Relaxed structures: Pnma NaMgF3(010) on P42/nmc HfO2(100)

2 cells of NaMgF3(010) on 3 of HfO2(100), with [001] along [001]; the film is strained by −1.8% and −2.2% in the plane and +1.4% along its normal. The learned potential PET-MAD placed the film on the substrate, for up to three pairs of terminations. DFT then relaxed up to 6 Å on each side of the interface, with the rest of the substrate held and the rest of the film rigid, and the same atoms of each slab alone.

The interface (60 F, 33 Hf, 20 Mg, 20 Na and 66 O atoms), relaxed in r2SCAN+rVV10:
199
Lattice="0 5.1523 0 -10.6927 0 0 0 0 51.2" pbc="T T F"
O -8.911 0.911 6.696
O -5.347 0.911 6.696
O -1.782 0.911 6.696
O -8.912 3.343 6.762
O -5.348 3.343 6.762
O -1.783 3.343 6.762
Hf -7.129 2.046 7.037
Hf -3.565 2.046 7.037
Hf -0.001 2.046 7.037
Hf -8.91 4.676 8.301
Hf -5.346 4.676 8.301
Hf -1.782 4.676 8.301
O -10.692 0.693 8.548
O -7.127 0.693 8.548
O -3.563 0.693 8.548
O -7.129 3.313 8.595
O -3.565 3.313 8.595
O -0.001 3.313 8.595
O -8.912 4.135 10.361
O -5.348 4.135 10.361
O -1.784 4.135 10.361
O -8.91 1.568 10.518
O -5.346 1.568 10.518
O -1.782 1.568 10.518
Hf -10.691 2.522 10.528
Hf -7.126 2.522 10.528
Hf -3.562 2.522 10.528
Hf -8.911 0 12.201
Hf -5.346 0 12.201
Hf -1.782 0 12.201
O -7.128 1.038 12.201
O -3.564 1.038 12.201
O 0 1.038 12.201
O -7.128 3.615 12.201
O -3.564 3.615 12.201
O 0 3.615 12.201
O -8.911 1.538 13.983
O -5.346 1.538 13.983
O -1.782 1.538 13.983
Hf -7.128 2.576 13.983
Hf -3.564 2.576 13.983
Hf 0 2.576 13.983
O -8.911 4.114 13.983
O -5.346 4.114 13.983
O -1.782 4.114 13.983
Hf -8.911 0 15.765
Hf -5.346 0 15.765
Hf -1.782 0 15.765
O -7.128 1.038 15.765
O -3.564 1.038 15.765
O 0 1.038 15.765
O -7.128 3.615 15.765
O -3.564 3.615 15.765
O 0 3.615 15.765
O -8.911 1.538 17.547
O -5.346 1.538 17.547
O -1.782 1.538 17.547
Hf -7.128 2.576 17.547
Hf -3.564 2.576 17.547
Hf 0 2.576 17.547
O -8.911 4.114 17.547
O -5.346 4.114 17.547
O -1.782 4.114 17.547
Hf -8.911 0 19.329
Hf -5.346 0 19.329
Hf -1.782 0 19.329
O -7.128 1.038 19.329
O -3.564 1.038 19.329
O 0 1.038 19.329
O -7.128 3.615 19.329
O -3.564 3.615 19.329
O 0 3.615 19.329
O -8.888 1.57 21.035
O -5.376 1.567 21.012
Hf -10.683 2.523 21.037
Hf -3.572 2.498 21.032
Hf -7.126 2.554 21.013
O -1.772 1.55 21.053
O -1.764 4.119 21.121
O -8.928 4.145 21.175
O -5.354 4.134 21.162
O -3.624 0.826 22.822
O -10.628 0.816 22.917
O -7.145 3.362 22.91
O -3.519 3.446 22.909
O -0.043 3.429 22.945
Hf -1.788 4.802 23.1
O -7.128 0.733 23.156
Hf -8.923 4.748 23.186
Hf -5.329 4.725 23.182
Hf -3.553 2.136 24.456
Hf -0.034 2.141 24.515
O -1.806 1.052 24.593
Hf -7.166 2.146 24.578
O -5.398 3.304 24.64
O -8.85 3.386 24.691
O -1.805 3.562 24.819
O -5.085 0.797 24.94
O -9.074 0.919 25.018
F -0.558 2.084 26.605
F -3.501 2.367 26.601
F -6.551 1.976 26.669
Mg -1.863 3.614 26.881
Mg -4.771 0.852 26.992
Mg -9.716 0.941 27.173
F -8.934 2.666 27.229
F -0.344 4.691 27.381
F -3.129 4.997 27.372
Mg -7.321 3.531 27.517
F -5.719 4.482 27.625
F -8.257 5.124 27.831
Na -1.692 0.844 28.89
F -1.997 3.084 28.936
F -4.785 1.442 28.974
F -10.186 1.356 29.131
Na -9.829 3.573 29.062
Na -4.228 3.624 29.059
Na -6.935 0.84 29.323
F -7.384 2.952 29.294
F -5.646 4.52 30.646
F -2.973 5.099 30.55
F -0.295 4.477 30.687
F -8.333 5.088 30.729
Mg -9.97 0.931 31.043
Mg -4.575 0.942 31.002
Mg -1.913 3.515 30.988
Mg -7.283 3.514 31.116
F -3.546 2.541 31.339
F -0.898 1.931 31.43
F -6.178 1.932 31.461
F -8.891 2.492 31.478
F -9.778 0.448 32.97
F -4.432 0.448 32.97
Na -7.575 1.028 32.969
Na -2.228 1.028 32.969
Na -10.244 3.43 32.969
Na -4.897 3.43 32.969
F -7.111 4.013 32.97
F -1.765 4.013 32.97
F -6.208 1.94 34.491
F -0.862 1.94 34.491
F -8.883 2.514 34.496
F -3.536 2.514 34.496
Mg -9.944 0.938 34.884
Mg -4.597 0.938 34.884
Mg -7.27 3.515 34.884
Mg -1.924 3.515 34.884
F -5.659 4.516 35.273
F -0.312 4.516 35.273
F -8.332 5.089 35.276
F -2.986 5.089 35.276
Na -6.968 0.849 36.799
Na -1.621 0.849 36.799
F -10.111 1.429 36.798
F -4.764 1.429 36.798
F -7.429 3.019 36.799
F -2.083 3.019 36.799
Na -9.646 3.598 36.798
Na -4.3 3.598 36.798
F -5.658 4.515 38.324
F -0.312 4.515 38.324
F -8.333 5.09 38.321
F -2.987 5.09 38.321
Mg -9.944 0.939 38.714
Mg -4.598 0.939 38.714
Mg -7.271 3.516 38.713
Mg -1.925 3.516 38.713
F -6.209 1.941 39.106
F -0.862 1.941 39.106
F -8.883 2.514 39.102
F -3.537 2.514 39.102
F -9.791 0.467 40.639
F -4.444 0.467 40.639
Na -7.576 1.031 40.634
Na -2.23 1.031 40.634
Na -10.249 3.426 40.63
Na -4.903 3.426 40.63
F -7.116 3.991 40.638
F -1.77 3.991 40.638
F -6.238 1.915 42.209
F -0.891 1.915 42.209
F -8.91 2.542 42.206
F -3.564 2.542 42.206
Mg -9.942 0.928 42.571
Mg -4.596 0.928 42.571
Mg -7.268 3.531 42.57
Mg -1.922 3.531 42.57
F -5.628 4.483 42.919
F -0.281 4.483 42.919
F -8.301 5.128 42.919
F -2.954 5.128 42.919
Na -6.961 0.99 44.367
Na -1.614 0.99 44.367
Na -9.635 3.47 44.366
Na -4.289 3.47 44.366
F -10.09 1.3 44.506
F -4.744 1.3 44.506
F -7.418 3.159 44.506
F -2.072 3.159 44.506

The strained slab of Pnma NaMgF3(010) alone (60 F, 20 Mg and 20 Na atoms), relaxed in r2SCAN+rVV10:
100
Lattice="0 5.1523 0 -10.6927 0 0 0 0 32" pbc="T T F"
F -6.167 1.973 7.127
F -0.821 1.973 7.127
F -8.839 2.504 7.127
F -3.493 2.504 7.127
Mg -9.93 1.033 7.609
Mg -4.583 1.033 7.609
Mg -7.256 3.445 7.609
Mg -1.91 3.445 7.609
F -5.728 4.61 7.883
F -0.381 4.61 7.883
F -8.4 5.021 7.883
F -3.054 5.021 7.883
Na -6.997 0.821 9.421
Na -1.651 0.821 9.421
Na -9.671 3.656 9.42
Na -4.325 3.656 9.42
F -10.107 1.462 9.507
F -4.761 1.462 9.507
F -7.434 3.015 9.507
F -2.087 3.015 9.507
F -5.669 4.527 11.004
F -0.322 4.527 11.004
F -8.342 5.101 11.002
F -2.996 5.101 11.002
Mg -9.955 0.952 11.426
Mg -4.609 0.952 11.426
Mg -7.282 3.524 11.426
Mg -1.936 3.524 11.426
F -6.216 1.953 11.832
F -0.87 1.953 11.832
F -8.889 2.523 11.831
F -3.543 2.523 11.831
F -9.788 0.456 13.348
F -4.442 0.456 13.348
Na -7.585 1.037 13.348
Na -2.238 1.037 13.348
Na -10.254 3.438 13.348
Na -4.907 3.438 13.348
F -7.121 4.021 13.348
F -1.775 4.021 13.348
F -6.218 1.949 14.87
F -0.872 1.949 14.87
F -8.892 2.522 14.874
F -3.546 2.522 14.874
Mg -9.954 0.946 15.262
Mg -4.607 0.946 15.262
Mg -7.28 3.523 15.263
Mg -1.934 3.523 15.263
F -5.669 4.524 15.652
F -0.322 4.524 15.652
F -8.342 5.098 15.655
F -2.996 5.098 15.655
Na -6.977 0.857 17.178
Na -1.631 0.857 17.178
F -10.12 1.437 17.177
F -4.774 1.437 17.177
F -7.439 3.027 17.178
F -2.093 3.027 17.178
Na -9.656 3.606 17.177
Na -4.31 3.606 17.177
F -5.668 4.524 18.703
F -0.322 4.524 18.703
F -8.343 5.098 18.7
F -2.997 5.098 18.7
Mg -9.954 0.947 19.092
Mg -4.608 0.947 19.092
Mg -7.281 3.524 19.092
Mg -1.935 3.524 19.092
F -6.218 1.95 19.484
F -0.872 1.95 19.484
F -8.893 2.523 19.481
F -3.547 2.523 19.481
F -9.801 0.475 21.017
F -4.454 0.475 21.017
Na -7.586 1.039 21.012
Na -2.24 1.039 21.012
Na -10.259 3.434 21.009
Na -4.913 3.434 21.009
F -7.126 3.999 21.016
F -1.78 3.999 21.016
F -6.248 1.924 22.587
F -0.901 1.924 22.587
F -8.92 2.551 22.585
F -3.574 2.551 22.585
Mg -9.952 0.937 22.949
Mg -4.605 0.937 22.949
Mg -7.278 3.539 22.949
Mg -1.932 3.539 22.949
F -5.638 4.491 23.298
F -0.291 4.491 23.298
F -8.311 5.136 23.298
F -2.964 5.136 23.298
Na -6.971 0.998 24.746
Na -1.624 0.998 24.746
Na -9.645 3.479 24.744
Na -4.298 3.479 24.744
F -10.1 1.308 24.884
F -4.753 1.308 24.884
F -7.428 3.168 24.885
F -2.082 3.168 24.885

The interface (60 F, 33 Hf, 20 Mg, 20 Na and 66 O atoms), relaxed in r2SCAN+rVV10:
199
Lattice="0 5.1523 0 -10.6927 0 0 0 0 51.2" pbc="T T F"
O -8.911 0.911 6.606
O -5.347 0.911 6.606
O -1.782 0.911 6.606
O -8.912 3.343 6.671
O -5.348 3.343 6.671
O -1.783 3.343 6.671
Hf -7.129 2.046 6.946
Hf -3.565 2.046 6.946
Hf -0.001 2.046 6.946
Hf -8.91 4.676 8.21
Hf -5.346 4.676 8.21
Hf -1.782 4.676 8.21
O -10.692 0.693 8.458
O -7.127 0.693 8.458
O -3.563 0.693 8.458
O -7.129 3.313 8.505
O -3.565 3.313 8.505
O -0.001 3.313 8.505
O -8.912 4.135 10.271
O -5.348 4.135 10.271
O -1.784 4.135 10.271
O -8.91 1.568 10.427
O -5.346 1.568 10.427
O -1.782 1.568 10.427
Hf -10.691 2.522 10.437
Hf -7.126 2.522 10.437
Hf -3.562 2.522 10.437
Hf -8.911 0 12.11
Hf -5.346 0 12.11
Hf -1.782 0 12.11
O -7.128 1.038 12.11
O -3.564 1.038 12.11
O 0 1.038 12.11
O -7.128 3.615 12.11
O -3.564 3.615 12.11
O 0 3.615 12.11
O -8.911 1.538 13.893
O -5.346 1.538 13.893
O -1.782 1.538 13.893
Hf -7.128 2.576 13.893
Hf -3.564 2.576 13.893
Hf 0 2.576 13.893
O -8.911 4.114 13.893
O -5.346 4.114 13.893
O -1.782 4.114 13.893
Hf -8.911 0 15.675
Hf -5.346 0 15.675
Hf -1.782 0 15.675
O -7.128 1.038 15.675
O -3.564 1.038 15.675
O 0 1.038 15.675
O -7.128 3.615 15.675
O -3.564 3.615 15.675
O 0 3.615 15.675
O -8.911 1.538 17.457
O -5.346 1.538 17.457
O -1.782 1.538 17.457
Hf -7.128 2.576 17.457
Hf -3.564 2.576 17.457
Hf 0 2.576 17.457
O -8.911 4.114 17.457
O -5.346 4.114 17.457
O -1.782 4.114 17.457
Hf -8.911 0 19.239
Hf -5.346 0 19.239
Hf -1.782 0 19.239
O -7.128 1.038 19.239
O -3.564 1.038 19.239
O 0 1.038 19.239
O -7.128 3.615 19.239
O -3.564 3.615 19.239
O 0 3.615 19.239
O -1.768 1.569 20.933
Hf -10.688 2.538 20.926
Hf -7.144 2.53 20.937
Hf -3.557 2.512 20.95
O -8.914 1.554 20.956
O -5.361 1.551 20.969
O -8.916 4.134 21.061
O -5.329 4.118 21.051
O -1.789 4.144 21.061
O -3.561 0.862 22.793
O -7.145 3.386 22.819
O -0.021 3.365 22.812
O -7.138 0.777 22.914
O -0.004 0.757 22.93
O -3.522 3.462 22.851
Hf -5.335 4.839 23.004
Hf -8.908 4.729 23.088
Hf -1.786 4.795 23.073
Hf -0.01 2.118 24.44
Hf -3.614 2.244 24.425
Hf -7.119 2.135 24.453
O -8.941 3.371 24.574
O -5.404 3.504 24.563
O -5.257 1.007 24.691
O -1.906 1.038 24.714
O -1.626 3.541 24.709
O -8.907 0.924 24.8
Na -0.239 4.356 26.526
F -6.685 2.04 26.631
F -3.604 2.966 26.586
Na -5.724 4.199 26.631
F -0.335 1.699 26.747
Na -2.642 1.056 26.905
Na -8.697 1.334 27.067
F -9.034 3.522 27.099
F -4.389 0.258 28.074
F -1.655 4.835 28.246
F -7.039 4.913 28.319
Mg -3.324 3.819 28.586
F -9.682 0.362 28.697
Mg -6.018 1.337 28.65
Mg -0.581 1.341 28.808
F -2.271 2.234 28.949
Mg -8.658 3.898 28.875
F -4.921 2.862 29.022
F -7.566 2.328 29.241
F -10.269 2.876 29.382
F -5.74 0.826 30.622
Na -6.226 3.788 30.644
F -3.174 4.303 30.58
F -0.619 0.818 30.713
Na -8.971 1.394 30.719
Na -3.562 1.386 30.653
Na -0.97 3.808 30.748
F -8.409 4.409 30.751
F -7.59 2.305 32.219
F -2.244 2.305 32.219
F -10.265 2.878 32.223
F -4.918 2.878 32.223
Mg -5.979 1.303 32.611
Mg -0.633 1.303 32.611
Mg -8.652 3.88 32.612
Mg -3.306 3.88 32.612
F -9.715 0.301 33.004
F -4.368 0.301 33.004
F -7.041 4.88 33.001
F -1.695 4.88 33.001
Na -8.35 1.214 34.527
Na -3.003 1.214 34.527
F -6.146 1.793 34.526
F -0.8 1.793 34.526
F -8.811 3.384 34.526
F -3.465 3.384 34.526
Na -5.682 3.962 34.525
Na -0.336 3.962 34.525
F -9.715 0.302 36.049
F -4.369 0.302 36.049
F -7.04 4.88 36.052
F -1.694 4.88 36.052
Mg -5.98 1.303 36.441
Mg -0.634 1.303 36.441
Mg -8.653 3.881 36.441
Mg -3.307 3.881 36.441
F -7.591 2.306 36.833
F -2.244 2.306 36.833
F -10.265 2.879 36.83
F -4.919 2.879 36.83
F -5.814 0.812 38.356
F -0.468 0.812 38.356
Na -8.957 1.393 38.355
Na -3.611 1.393 38.355
Na -6.279 3.795 38.355
Na -0.933 3.795 38.355
F -8.493 4.377 38.356
F -3.147 4.377 38.356
F -7.59 2.307 39.878
F -2.243 2.307 39.878
F -10.262 2.882 39.878
F -4.916 2.882 39.878
Mg -5.979 1.307 40.274
Mg -0.633 1.307 40.274
Mg -8.652 3.882 40.273
Mg -3.306 3.882 40.273
F -9.715 0.303 40.697
F -4.368 0.303 40.697
F -7.042 4.884 40.695
F -1.696 4.884 40.695
F -6.128 1.815 42.194
F -0.782 1.815 42.194
F -8.801 3.375 42.194
F -3.454 3.375 42.194
Na -8.37 1.178 42.271
Na -3.023 1.178 42.271
Na -5.697 4.013 42.271
Na -0.351 4.013 42.271
F -9.771 0.224 43.834
F -4.425 0.224 43.834
F -7.099 4.968 43.832
F -1.752 4.968 43.832
Mg -5.954 1.391 44.086
Mg -0.608 1.391 44.086
Mg -8.628 3.8 44.085
Mg -3.281 3.8 44.085
F -7.527 2.341 44.588
F -2.18 2.341 44.588
F -10.199 2.851 44.587
F -4.853 2.851 44.587

The strained slab of Pnma NaMgF3(010) alone (60 F, 20 Mg and 20 Na atoms), relaxed in r2SCAN+rVV10:
100
Lattice="0 5.1523 0 -10.6927 0 0 0 0 32" pbc="T T F"
F -6.125 1.662 7.116
F -0.776 1.657 7.115
F -8.802 3.522 7.115
F -3.447 3.52 7.116
Na -8.344 1.357 7.243
Na -2.993 1.354 7.249
Na -5.664 3.827 7.248
Na -0.326 3.825 7.245
F -9.655 0.35 8.719
F -4.312 0.344 8.714
F -6.984 4.832 8.715
F -1.637 4.833 8.718
Mg -5.965 1.29 9.045
Mg -0.616 1.29 9.046
Mg -8.638 3.89 9.045
Mg -3.29 3.889 9.046
F -7.603 2.279 9.411
F -2.256 2.277 9.411
F -10.278 2.904 9.411
F -4.928 2.9 9.413
F -5.812 0.831 10.984
F -0.463 0.832 10.984
Na -8.935 1.384 10.984
Na -3.593 1.386 10.983
Na -6.266 3.791 10.983
Na -0.918 3.794 10.986
F -8.485 4.347 10.984
F -3.139 4.348 10.984
F -7.579 2.303 12.519
F -2.232 2.303 12.519
F -10.253 2.876 12.523
F -4.906 2.876 12.523
Mg -5.968 1.3 12.911
Mg -0.621 1.3 12.911
Mg -8.64 3.877 12.912
Mg -3.294 3.877 12.912
F -9.703 0.299 13.304
F -4.356 0.299 13.304
F -7.029 4.878 13.3
F -1.683 4.878 13.3
Na -8.338 1.211 14.826
Na -2.991 1.211 14.826
F -6.134 1.791 14.826
F -0.788 1.791 14.826
F -8.8 3.382 14.826
F -3.453 3.382 14.826
Na -5.67 3.96 14.825
Na -0.324 3.96 14.825
F -9.704 0.3 16.349
F -4.357 0.3 16.349
F -7.029 4.878 16.352
F -1.682 4.878 16.352
Mg -5.968 1.301 16.741
Mg -0.622 1.301 16.741
Mg -8.642 3.879 16.741
Mg -3.295 3.879 16.741
F -7.579 2.304 17.133
F -2.233 2.304 17.133
F -10.253 2.877 17.13
F -4.907 2.877 17.13
F -5.802 0.81 18.656
F -0.456 0.81 18.656
Na -8.945 1.391 18.655
Na -3.599 1.391 18.655
Na -6.268 3.793 18.655
Na -0.921 3.793 18.655
F -8.481 4.375 18.655
F -3.135 4.375 18.655
F -7.578 2.305 20.178
F -2.232 2.305 20.178
F -10.25 2.88 20.178
F -4.904 2.88 20.178
Mg -5.968 1.305 20.574
Mg -0.621 1.305 20.574
Mg -8.641 3.88 20.573
Mg -3.294 3.88 20.573
F -9.703 0.301 20.997
F -4.356 0.301 20.997
F -7.03 4.882 20.995
F -1.684 4.882 20.995
F -6.116 1.812 22.494
F -0.77 1.812 22.494
F -8.789 3.373 22.494
F -3.443 3.373 22.494
Na -8.358 1.176 22.571
Na -3.011 1.176 22.571
Na -5.685 4.011 22.571
Na -0.339 4.011 22.571
F -9.76 0.221 24.134
F -4.413 0.221 24.134
F -7.087 4.966 24.131
F -1.741 4.966 24.131
Mg -5.942 1.389 24.386
Mg -0.596 1.389 24.386
Mg -8.616 3.798 24.385
Mg -3.27 3.798 24.385
F -7.515 2.339 24.887
F -2.168 2.339 24.887
F -10.188 2.849 24.887
F -4.841 2.849 24.887
